Crystal record: Na2Cd3Se3S (R3m)

Na2Cd3Se3S was built from Na2Cd3Te4 (P-43m; itself a randomly generated crystal) by replacing Te by S, then replacing 75% of the S by Se in an ordered pattern.

PBEsol: plane-wave DFT (VASP), gave the structure
HSE06@PBE: hybrid DFT (GPAW), at the PBEsol geometry
PET-OMAD-S: machine-learned potential, relaxed for itself

Computing times, on virtual CPUs of a shared server
Method | k-points | One run
PBEsol (VASP) | 5×5×5 | not given
HSE06@PBE (GPAW) | 3×3×3 | 2.2 min on 2 CPUs
PET-OMAD-S | n/a | under 1 s on 1 CPU
One run is the wall time to compute the 9-atom cell from scratch, at fixed geometry with those k-points, plus any analysis of its bands, orbitals and charges, which differs between methods.

The formation energy's elemental references include the S8 molecule.

The crystal is trigonal (R3m). Its primitive cell in extended XYZ format, in Å:
9
Lattice="6.2288 -0.0534 0.0534 0.0534 -0.0534 6.2288 0.0534 -6.2288 0.0534" pbc="T T T"
Na 6.328 -6.328 6.328
Na 3.307 -3.307 3.307
Cd 6.274 -3.206 6.274
Cd 3.206 -6.274 6.274
Cd 6.274 -6.274 3.206
Se 1.577 -4.634 1.577
Se 1.577 -1.577 4.634
Se 4.634 -1.577 1.577
S 4.837 -4.837 4.837

Band gap (eV): PBEsol gives 0.96, HSE06@PBE gives 1.83
Formation energy (eV/atom): PBEsol gives −0.677, PET-OMAD-S gives −0.680
Volume per atom (Å³): PBEsol gives 26.85, PET-OMAD-S gives 26.83
Bulk modulus (GPa): PET-OMAD-S gives 37
Harmonic-mean electron mass (m_e): PBEsol gives 0.122
Harmonic-mean hole mass (m_e): PBEsol gives 0.32

In PBEsol the gap is direct; the valence edge is mainly Se p; the conduction edge is mainly Cd s and Se s.

At 0 K, PET-OMAD-S finds no imaginary vibration in a supercell of 72 atoms.